Relaxed structures from a DFT study of atomic H adsorbed on Ru(0001) precovered with 5.9 O per nm²

They can include metastable forms and reference structures, such as a clean host or a free molecule. Learned potentials proposed many of the starting structures, and made any amorphous part.

A slab (HO6Ru64), relaxed in rev-vdW-DF2 with the first 32 atoms held:
71
Lattice="10.8425 0 0 -5.4212 9.3898 0 0 0 20" pbc="T T F"
Ru 0 1.565 6
Ru 2.711 1.565 6
Ru 5.421 1.565 6
Ru 8.132 1.565 6
Ru -1.355 3.912 6
Ru 1.355 3.912 6
Ru 4.066 3.912 6
Ru 6.777 3.912 6
Ru -2.711 6.26 6
Ru 0 6.26 6
Ru 2.711 6.26 6
Ru 5.421 6.26 6
Ru -4.066 8.607 6
Ru -1.355 8.607 6
Ru 1.355 8.607 6
Ru 4.066 8.607 6
Ru 1.355 0.783 8.138
Ru 4.066 0.783 8.138
Ru 6.777 0.783 8.138
Ru 9.487 0.783 8.138
Ru 0 3.13 8.138
Ru 2.711 3.13 8.138
Ru 5.421 3.13 8.138
Ru 8.132 3.13 8.138
Ru -1.355 5.477 8.138
Ru 1.355 5.477 8.138
Ru 4.066 5.477 8.138
Ru 6.777 5.477 8.138
Ru -2.711 7.825 8.138
Ru 0 7.825 8.138
Ru 2.711 7.825 8.138
Ru 5.421 7.825 8.138
Ru -2.711 6.249 10.247
Ru 5.432 6.251 10.245
Ru 0.003 1.548 10.258
Ru 2.716 1.548 10.26
Ru 5.422 1.55 10.259
Ru 8.138 1.551 10.257
Ru -1.351 3.928 10.286
Ru 1.356 3.912 10.264
Ru 4.062 3.928 10.286
Ru 6.773 3.939 10.302
Ru 0.001 6.248 10.281
Ru 2.719 6.246 10.278
Ru -4.066 8.623 10.311
Ru -1.361 8.624 10.285
Ru 1.352 8.627 10.275
Ru 4.071 8.627 10.284
Ru 0.029 7.839 12.328
Ru 2.677 7.836 12.323
Ru 1.36 0.738 12.444
Ru 4.066 0.744 12.436
Ru 9.493 0.746 12.434
Ru 6.781 0.759 12.428
Ru -0.007 3.231 12.383
Ru 2.718 3.236 12.387
Ru 5.422 3.177 12.363
Ru 8.127 3.175 12.36
Ru -1.296 5.433 12.388
Ru 4.015 5.435 12.386
Ru 6.778 5.431 12.436
Ru 1.361 5.457 12.358
Ru -2.682 7.876 12.374
Ru 5.39 7.874 12.373
H 1.355 7.016 13.434
O 0.011 1.648 13.598
O 5.425 1.628 13.611
O 8.14 1.63 13.611
O 2.714 1.652 13.598
O -2.616 6.305 13.586
O 5.336 6.305 13.589

A slab (HO6Ru64), relaxed in rev-vdW-DF2 with the first 32 atoms held:
71
Lattice="10.8425 0 0 -5.4212 9.3898 0 0 0 20" pbc="T T F"
Ru 0 1.565 6
Ru 2.711 1.565 6
Ru 5.421 1.565 6
Ru 8.132 1.565 6
Ru -1.355 3.912 6
Ru 1.355 3.912 6
Ru 4.066 3.912 6
Ru 6.777 3.912 6
Ru -2.711 6.26 6
Ru 0 6.26 6
Ru 2.711 6.26 6
Ru 5.421 6.26 6
Ru -4.066 8.607 6
Ru -1.355 8.607 6
Ru 1.355 8.607 6
Ru 4.066 8.607 6
Ru 1.355 0.783 8.138
Ru 4.066 0.783 8.138
Ru 6.777 0.783 8.138
Ru 9.487 0.783 8.138
Ru 0 3.13 8.138
Ru 2.711 3.13 8.138
Ru 5.421 3.13 8.138
Ru 8.132 3.13 8.138
Ru -1.355 5.477 8.138
Ru 1.355 5.477 8.138
Ru 4.066 5.477 8.138
Ru 6.777 5.477 8.138
Ru -2.711 7.825 8.138
Ru 0 7.825 8.138
Ru 2.711 7.825 8.138
Ru 5.421 7.825 8.138
Ru -0.016 1.578 10.291
Ru 2.724 1.585 10.305
Ru 5.41 1.591 10.284
Ru 8.147 1.582 10.276
Ru -1.351 3.889 10.285
Ru 1.365 3.899 10.254
Ru 4.071 3.891 10.254
Ru 6.775 3.907 10.252
Ru -2.723 6.285 10.286
Ru 0.015 6.276 10.278
Ru 2.695 6.274 10.288
Ru 5.436 6.281 10.302
Ru -4.062 8.588 10.257
Ru -1.359 8.603 10.252
Ru 1.361 8.586 10.289
Ru 4.077 8.598 10.252
Ru 6.768 0.817 12.296
Ru -1.369 5.495 12.297
Ru 1.36 0.827 12.367
Ru 4.098 0.835 12.371
Ru 9.454 0.873 12.387
Ru -0.079 3.084 12.39
Ru 2.734 3.082 12.445
Ru 5.387 3.09 12.448
Ru 8.223 3.095 12.39
Ru 1.324 5.542 12.386
Ru 4.077 5.511 12.362
Ru 6.807 5.53 12.369
Ru -2.735 7.786 12.446
Ru 0.062 7.804 12.396
Ru 2.659 7.788 12.395
Ru 5.433 7.776 12.446
O 1.262 3.918 13.571
O 6.875 3.934 13.566
H 1.35 7.065 13.552
O -1.282 8.649 13.582
O -4.071 8.706 13.64
O 3.991 8.663 13.576
O 4.068 4.023 13.655

A slab (HO6Ru64), relaxed in rev-vdW-DF2 with the first 32 atoms held:
71
Lattice="10.8425 0 0 -5.4212 9.3898 0 0 0 20" pbc="T T F"
Ru 0 1.565 6
Ru 2.711 1.565 6
Ru 5.421 1.565 6
Ru 8.132 1.565 6
Ru -1.355 3.912 6
Ru 1.355 3.912 6
Ru 4.066 3.912 6
Ru 6.777 3.912 6
Ru -2.711 6.26 6
Ru 0 6.26 6
Ru 2.711 6.26 6
Ru 5.421 6.26 6
Ru -4.066 8.607 6
Ru -1.355 8.607 6
Ru 1.355 8.607 6
Ru 4.066 8.607 6
Ru 1.355 0.783 8.138
Ru 4.066 0.783 8.138
Ru 6.777 0.783 8.138
Ru 9.487 0.783 8.138
Ru 0 3.13 8.138
Ru 2.711 3.13 8.138
Ru 5.421 3.13 8.138
Ru 8.132 3.13 8.138
Ru -1.355 5.477 8.138
Ru 1.355 5.477 8.138
Ru 4.066 5.477 8.138
Ru 6.777 5.477 8.138
Ru -2.711 7.825 8.138
Ru 0 7.825 8.138
Ru 2.711 7.825 8.138
Ru 5.421 7.825 8.138
Ru 8.14 1.571 10.248
Ru 1.368 3.903 10.246
Ru 5.437 6.254 10.247
Ru -1.352 8.615 10.248
Ru 5.406 1.55 10.307
Ru -0.016 1.564 10.293
Ru 2.733 1.575 10.261
Ru -1.372 3.897 10.285
Ru 4.043 3.909 10.306
Ru 6.79 3.917 10.259
Ru 2.701 6.247 10.268
Ru -2.735 6.256 10.285
Ru 0.016 6.266 10.293
Ru -4.073 8.596 10.295
Ru 1.336 8.605 10.27
Ru 4.09 8.619 10.289
Ru -1.392 5.458 12.307
Ru 2.67 7.801 12.309
Ru 1.282 0.741 12.393
Ru 9.572 0.734 12.4
Ru 4.108 0.806 12.448
Ru 6.758 0.751 12.36
Ru -0.052 3.146 12.364
Ru 5.376 3.106 12.38
Ru 8.167 3.155 12.438
Ru 1.363 5.528 12.391
Ru 4.028 5.478 12.36
Ru 6.822 5.494 12.442
Ru -2.728 7.772 12.366
Ru 0.052 7.8 12.395
Ru 5.422 7.915 12.396
Ru 2.755 3.152 12.451
H 1.333 7.019 13.519
O 2.63 1.513 13.622
O 8.164 1.466 13.576
O 1.279 3.948 13.597
O 6.701 3.863 13.634
O 5.353 6.328 13.577
O -1.36 8.518 13.595

A slab (HO6Ru64), relaxed in rev-vdW-DF2 with the first 32 atoms held:
71
Lattice="10.8425 0 0 -5.4212 9.3898 0 0 0 20" pbc="T T F"
Ru 0 1.565 6
Ru 2.711 1.565 6
Ru 5.421 1.565 6
Ru 8.132 1.565 6
Ru -1.355 3.912 6
Ru 1.355 3.912 6
Ru 4.066 3.912 6
Ru 6.777 3.912 6
Ru -2.711 6.26 6
Ru 0 6.26 6
Ru 2.711 6.26 6
Ru 5.421 6.26 6
Ru -4.066 8.607 6
Ru -1.355 8.607 6
Ru 1.355 8.607 6
Ru 4.066 8.607 6
Ru 1.355 0.783 8.138
Ru 4.066 0.783 8.138
Ru 6.777 0.783 8.138
Ru 9.487 0.783 8.138
Ru 0 3.13 8.138
Ru 2.711 3.13 8.138
Ru 5.421 3.13 8.138
Ru 8.132 3.13 8.138
Ru -1.355 5.477 8.138
Ru 1.355 5.477 8.138
Ru 4.066 5.477 8.138
Ru 6.777 5.477 8.138
Ru -2.711 7.825 8.138
Ru 0 7.825 8.138
Ru 2.711 7.825 8.138
Ru 5.421 7.825 8.138
Ru -2.705 6.259 10.239
Ru 2.718 6.259 10.239
Ru 0.005 1.545 10.26
Ru 2.714 1.548 10.253
Ru 5.426 1.55 10.268
Ru 8.136 1.546 10.254
Ru -1.351 3.928 10.286
Ru 1.351 3.927 10.286
Ru 4.068 3.932 10.281
Ru 6.774 3.931 10.282
Ru 0.002 6.237 10.287
Ru 5.424 6.236 10.298
Ru -4.044 8.621 10.284
Ru -1.377 8.624 10.292
Ru 1.374 8.621 10.291
Ru 4.041 8.622 10.285
Ru -0.002 7.856 12.305
Ru 5.419 7.885 12.328
Ru 1.376 0.73 12.444
Ru 4.047 0.736 12.441
Ru 6.802 0.734 12.437
Ru 9.472 0.732 12.447
Ru 0 3.224 12.383
Ru 2.716 3.158 12.357
Ru 5.421 3.215 12.377
Ru 8.127 3.158 12.358
Ru -1.266 5.431 12.392
Ru 1.274 5.436 12.388
Ru 4.12 5.419 12.427
Ru 6.73 5.424 12.426
Ru -2.709 7.864 12.374
Ru 2.705 7.866 12.375
H 5.434 6.371 13.425
O 0.007 1.636 13.586
O 2.713 1.634 13.632
O 5.428 1.624 13.583
O 8.139 1.634 13.632
O -2.654 6.248 13.552
O 2.664 6.249 13.551
